Relaxed point defects in HfTiC (C2/m)

Each is one defect in a periodic cell, named by the atoms that it adds and removes. Nearby atoms may have rearranged, and its site needn't be the most stable one. Unless it was free, the lattice is the bulk crystal's, which may come from another functional.

Sr in place of one Hf atom (C18Hf17SrTi18), relaxed in r2SCAN:
54
Lattice="-9.5356 0 -5.5402 3.6307 -4.7598 11.0082 7.2614 0 22.0164" pbc="T T T"
Hf -4.159 -1.582 1.98
Ti -4.71 -3.159 4.668
Ti 0.461 -1.616 4.754
C -0.735 -3.169 5.506
Ti -1.991 -1.596 6.271
Sr -4.56 -4.757 7.452
Hf 0.237 -3.186 7.506
Hf -4.953 -1.56 7.485
C -1.224 -4.757 8.23
C -1.094 -1.574 8.251
Hf -2.452 -3.099 9.042
Hf 2.635 -1.574 9.001
Ti -0.26 -4.757 10.223
Ti -0.245 -1.555 10.258
C -1.482 -3.168 10.992
C 3.619 -1.595 11.012
Ti -2.739 -4.757 11.714
Ti -2.744 -1.591 11.726
Ti 2.402 -3.193 11.779
Hf -0.528 -3.172 12.988
C -1.894 -4.757 13.727
C -1.913 -1.586 13.708
C 3.197 -3.117 13.786
Hf 1.917 -4.757 14.49
Hf 1.841 -1.559 14.55
Ti -1.047 -4.757 15.721
Ti -1.08 -1.596 15.676
Ti 4.091 -3.139 15.762
C 2.876 -4.757 16.494
C 2.896 -1.586 16.514
Ti 1.639 -3.158 17.28
Hf 3.878 -4.757 18.484
Hf -1.322 -3.195 18.494
Hf 3.868 -1.568 18.514
C 2.537 -3.18 19.259
Hf 1.146 -4.757 19.99
Hf 6.266 -3.181 20.009
Hf 1.178 -1.656 20.051
Ti 3.386 -3.2 21.266
C 2.112 -4.757 21.99
C 7.25 -3.16 22.02
C 2.148 -1.586 22
Ti 0.887 -3.163 22.734
Ti 6.008 -4.757 22.756
Ti 6.032 -1.563 22.788
Hf 3.095 -4.757 23.973
C 1.718 -3.169 24.716
C 6.837 -4.757 24.766
C 6.827 -1.638 24.794
Hf 5.472 -3.195 25.559
Ti 7.752 -4.757 26.746
Ti 5.356 -4.757 28.223
Hf 9.869 -4.757 30.955
C 10.813 -4.758 32.935

Sr in place of one Ti atom (C18Hf18SrTi17), relaxed in r2SCAN:
54
Lattice="-9.5356 0 -5.5402 3.6307 -4.7598 11.0082 7.2614 0 22.0164" pbc="T T T"
Hf -8.637 0 -3.495
C -4.679 0 -2.632
Ti -3.864 0 -0.67
C -5.122 -1.591 0.01
Ti -6.372 0 0.762
Hf -4.162 -1.593 1.999
C -5.549 -3.173 2.717
C -5.527 0 2.731
Hf -1.761 0 3.509
Ti -4.731 -3.097 4.671
Ti 0.537 -1.539 4.701
Ti -4.694 0 4.712
C -0.638 -3.088 5.443
C -0.703 0 5.48
Ti -1.95 -1.538 6.22
Hf -4.911 -1.595 7.434
Hf 0.223 -3.18 7.481
Hf 0.243 0 7.505
C -1.138 -1.598 8.237
Hf -2.468 -3.176 9.047
Hf 2.608 -1.573 8.989
Hf -2.496 0 8.998
Ti -0.265 -1.573 10.254
C -1.492 -3.169 11.018
C 3.588 -1.572 11
C -1.505 0 11
Ti 2.373 -3.181 11.738
Ti -2.743 -1.582 11.743
Ti 2.376 0 11.764
Hf -0.532 -3.167 13.007
Hf -0.527 0 13.019
C 3.237 -3.173 13.736
C -1.919 -1.587 13.725
C 3.262 0 13.746
Hf 1.92 -1.614 14.479
Ti 4.168 -3.22 15.71
Ti -1.1 -1.663 15.679
Ti 4.125 0 15.733
C 2.993 -1.672 16.451
C -2.214 0 16.465
Ti 1.68 -3.222 17.228
Sr 1.194 0 17.154
Hf -1.28 -3.165 18.442
Hf 3.853 -1.579 18.489
C 2.493 -3.162 19.245
Hf 6.239 -3.187 19.997
Hf 6.265 0 20.031
Hf 1.163 -1.584 20.055
Ti 3.366 -3.186 21.262
C 7.218 -3.188 22.008
Ti 6.004 -1.579 22.746
Ti 0.888 -3.178 22.751
C 6.868 -1.587 24.744
Hf 5.55 -3.145 25.487

Sr in place of one C atom (C17Hf18SrTi18, net moment 1.3 μB), relaxed in r2SCAN:
54
Lattice="-9.5356 0 -5.5402 3.6307 -4.7598 11.0082 7.2614 0 22.0164" pbc="T T T"
Hf -8.55 -0.103 -3.177
Ti -3.909 -0.009 -0.786
Ti -6.434 -0.004 0.696
Hf -4.188 -1.554 1.846
C -5.641 -0.008 2.671
C -5.468 -3.168 2.758
C -0.473 -1.633 2.786
Hf -1.843 -0.044 3.557
Ti -4.095 -2.08 4.443
Ti 0.478 -1.631 4.766
C -0.761 -0.027 5.529
Ti -1.981 -1.616 6.248
Hf 0.219 -3.181 7.513
Hf -4.927 -1.631 7.487
Hf 0.202 -0.023 7.523
C -1.158 -1.605 8.256
Hf -2.512 -3.184 8.985
Hf 2.633 -1.638 9.027
Hf -2.533 -0.027 9.005
Ti -0.31 -1.6 10.25
C -1.558 -3.19 10.965
C -1.54 -0.009 10.983
C 3.579 -1.612 11.052
Ti -2.783 -1.584 11.749
Ti 2.345 -0.05 11.8
Ti 2.202 -3.066 11.864
Hf -0.589 -3.188 12.956
C 3.205 -3.208 13.769
C -1.864 -1.57 13.779
C 3.268 -0.042 13.773
Hf 1.879 -1.618 14.544
Ti -1.097 -4.613 15.711
Ti -0.909 -2.077 15.699
Ti 4.086 -3.206 15.761
Ti 4.131 -0.05 15.765
C 2.893 -1.62 16.527
Ti 1.611 -3.203 17.255
Ti 1.69 -0.033 17.28
Hf -1.32 -3.17 18.477
Hf 3.845 -1.634 18.519
C 2.447 -3.208 19.247
C 2.484 -0.022 19.253
Hf 6.155 -0.021 19.812
Hf 6.201 -3.156 19.994
Hf 1.111 -1.614 19.988
Ti 3.315 -3.195 21.23
C 2.062 -1.591 21.945
C 7.058 -3.202 22.057
Ti 0.85 -3.189 22.74
Ti 5.974 -1.595 22.826
Hf 3.106 -4.759 23.964
Hf 5.54 -3.241 25.538
Sr 2.442 -4.291 27.167
C 6.551 -3.223 27.533
